Relaxed structures: Fm-3m LaH2(111) on Fm-3m SrF2(111)

1 cell of LaH2(111) on 1 of SrF2(111), with [01-1] along [10-1]; the film is strained by +2.2% and +2.2% in the plane and −0.5% along its normal. The learned potential PET-MAD placed the film on the substrate, for up to three pairs of terminations. DFT then relaxed up to 6 Å on each side of the interface, with the rest of the substrate held and the rest of the film rigid, and the same atoms of each slab alone.

The interface (12 F, 8 H, 4 La and 6 Sr atoms), relaxed in r2SCAN+rVV10:
30
Lattice="4.0827 0 0 -2.0414 3.5358 0 0 0 44.8" pbc="T T F"
F 0.004 0.002 6.748
Sr 2.043 1.178 7.563
F 0.004 2.357 8.402
F 2.043 1.18 10.04
Sr -0.002 2.357 10.879
F 0 0 11.716
F 0 2.357 13.383
Sr 0 0 14.216
F 2.041 1.179 15.049
F 0 0 16.716
Sr 2.041 1.179 17.549
F 0 2.357 18.383
F 2.041 1.179 20.05
Sr 0 2.356 20.88
F -2.041 3.534 21.712
F 0.002 2.354 23.38
Sr -2.038 3.532 24.214
F 2.045 1.174 25.048
H -2.037 3.53 26.739
La 2.046 1.172 27.606
H 0.005 2.349 28.264
H 2.047 1.169 30.008
La 0.004 2.348 30.75
H 2.042 3.528 31.551
H 0.001 2.349 33.206
La 2.043 3.529 34.001
H 2.04 1.17 34.813
H 2.042 3.521 36.489
La 2.045 1.17 37.158
H 0 2.346 38.014

The strained slab of Fm-3m LaH2(111) alone (8 H and 4 La atoms), relaxed in r2SCAN+rVV10:
12
Lattice="4.0827 0 0 -2.0414 3.5358 0 0 0 25.6" pbc="T T F"
H 2.053 3.512 7.172
La 2.053 1.155 8.059
H 0.013 2.333 8.7
H 2.057 1.155 10.39
La 0.014 2.334 11.168
H 2.053 3.515 11.969
H 0.012 2.336 13.625
La -2.029 3.515 14.419
H 2.05 1.157 15.231
H 2.053 3.507 16.907
La 2.055 1.157 17.576
H 0.011 2.333 18.433
